Relaxed point defects in MgHfN2 (I41/amd)

Each is one defect in a periodic cell, named by the atoms that it adds and removes. Nearby atoms may have rearranged, and its site needn't be the most stable one. Unless it was free, the lattice is the bulk crystal's, which may come from another functional.

Bi in place of one Hf atom (BiHf19Mg20N40, charge +1), loosely relaxed in r2SCAN:
80
Lattice="-8.8368 4.4184 0 -4.4184 -8.8368 0 4.4184 0 9.1421" pbc="T T T"
N -6.63 -5.525 1.039
N -11.045 -1.108 1.042
N -6.628 -1.106 1.037
N -2.208 -1.104 1.041
N -6.625 3.314 1.041
Mg -8.836 -5.523 1.144
Mg -4.417 -5.515 1.118
Hf -11.005 -3.313 1.103
Hf -6.62 -3.312 1.136
Hf -2.207 -3.316 1.139
Mg -8.833 -1.104 1.135
Mg -4.421 -1.109 1.133
Hf -6.635 1.102 1.136
Hf -2.246 1.104 1.104
Mg -8.835 3.303 1.116
N -4.418 -7.732 1.191
N -8.84 -3.315 1.237
N -4.42 -3.311 1.231
N -8.833 1.095 1.233
N -4.415 1.1 1.232
N -6.637 -3.311 3.327
N -2.208 -3.317 3.325
N -6.618 1.096 3.326
N -2.246 1.1 3.35
Bi -4.418 -7.736 3.424
Mg -6.641 -5.516 3.43
Mg -2.198 -5.516 3.424
N -11.007 -3.318 3.35
Hf -8.821 -3.319 3.433
Hf -4.418 -3.298 3.419
Mg -6.627 -1.109 3.425
Mg -2.22 -1.122 3.426
Hf -8.84 1.082 3.417
Hf -4.436 1.1 3.43
Mg -6.614 3.297 3.429
N -8.837 -5.527 3.522
N -4.425 -5.491 3.494
N -8.829 -1.098 3.522
N -4.425 -1.118 3.518
N 0.006 -1.144 3.502
N -8.83 -3.314 5.622
N -4.419 -3.319 5.612
N 0.002 -3.313 5.612
N -4.424 1.099 5.616
Mg -2.199 -7.735 5.736
Hf -4.415 -5.488 5.743
Mg -6.627 -3.313 5.712
Mg -2.207 -3.315 5.703
Hf -8.832 -1.113 5.714
Hf -4.417 -1.101 5.713
Hf 0.004 -1.149 5.745
Mg -6.625 1.099 5.709
Mg -2.218 1.1 5.733
N 0.002 1.1 5.659
Hf -4.415 3.306 5.707
N -6.624 -5.528 5.806
N -2.21 -5.527 5.805
N -6.627 -1.109 5.812
N -2.206 -1.112 5.806
N 2.21 -1.11 5.808
N -4.42 -5.525 7.887
N -0.002 -5.523 7.898
N -4.419 -1.109 7.895
N 0 -1.108 7.891
N -4.418 3.311 7.898
Hf -6.639 -5.538 7.996
Hf -2.201 -5.512 7.995
Mg -8.833 -3.319 7.968
Mg -4.414 -3.313 7.994
Mg 0 -3.322 8.009
Hf -6.627 -1.098 7.993
Hf -2.221 -1.111 7.999
Hf 2.219 -1.121 7.996
Mg -4.42 1.096 7.996
Mg -0.006 1.098 8.014
N -2.209 -7.738 8.098
N -6.626 -3.32 8.099
N -2.211 -3.32 8.093
N 2.21 -3.32 8.093
N -2.208 1.099 8.092

Bi in place of one Hf atom (BiHf19Mg20N40, charge -1), loosely relaxed in r2SCAN:
80
Lattice="-8.8368 4.4184 0 -4.4184 -8.8368 0 4.4184 0 9.1421" pbc="T T T"
N -4.417 -7.73 1.044
N -11.051 -1.097 1.047
N -6.632 -1.099 1.046
Mg -8.84 -5.512 1.128
N -6.624 -5.516 1.053
Mg -4.42 -5.515 1.082
Hf -11.038 -3.299 1.138
Hf -6.635 -3.304 1.15
Mg -8.838 -1.101 1.134
Mg -4.426 -1.098 1.128
N -2.212 -1.101 1.051
Hf -6.627 1.111 1.145
Hf -2.222 1.11 1.137
Mg -8.841 3.317 1.094
N -6.636 3.32 1.053
N -8.82 -3.308 1.217
N -4.418 -3.303 1.234
Hf -2.212 -3.311 1.151
N -8.848 1.097 1.232
N -4.443 1.111 1.209
N -10.911 -3.301 3.29
N -6.626 -3.294 3.326
N -2.22 -3.31 3.331
N -6.645 1.096 3.326
N -2.364 1.108 3.292
Bi -4.427 -7.727 3.431
Mg -6.643 -5.512 3.434
Mg -2.205 -5.513 3.441
Hf -8.829 -3.312 3.443
Hf -4.426 -3.294 3.428
Hf -0.009 -3.326 3.428
Mg -6.634 -1.101 3.435
Mg -2.226 -1.107 3.432
Hf -4.446 1.112 3.436
Mg -6.629 3.31 3.432
N -8.845 -5.517 3.533
N -8.83 -1.108 3.545
N -4.439 -1.091 3.541
N -4.428 -5.375 3.586
N -0.006 -1.244 3.576
N -8.831 -3.313 5.645
N -4.44 1.118 5.634
Hf -4.422 -5.506 5.73
Hf 0 -5.513 5.718
Mg -6.626 -3.302 5.744
N -4.421 -3.285 5.658
Mg -2.215 -3.306 5.726
N -0.009 -3.327 5.657
Hf -4.418 -1.102 5.715
Hf -0.008 -1.11 5.728
Mg -6.639 1.11 5.73
Hf -4.422 3.319 5.718
Mg -2.217 -7.724 5.783
N -6.633 -5.518 5.818
N -2.212 -5.521 5.819
N -6.629 -1.096 5.819
N -2.215 -1.094 5.816
N 2.2 -1.095 5.817
Mg -2.223 1.113 5.767
N -0.017 1.113 5.824
N -4.422 -5.491 7.931
N -0.003 -5.509 7.908
N -4.418 -1.089 7.916
N -0.003 -1.121 7.93
N -4.423 3.31 7.902
Mg 0.001 -7.726 8.005
Hf -6.629 -5.51 8.007
Hf -2.217 -5.515 8.007
Mg -4.414 -3.3 8.002
Mg -0.005 -3.31 8
Hf -6.626 -1.098 7.996
Hf -2.214 -1.102 8.008
Hf 2.198 -1.1 8.007
Mg -4.426 1.108 8.003
Mg -0.011 1.112 8.009
N -2.228 -7.727 8.088
N -6.607 -3.308 8.078
N -2.207 -3.309 8.095
N 2.207 -3.31 8.099
N -2.229 1.111 8.104
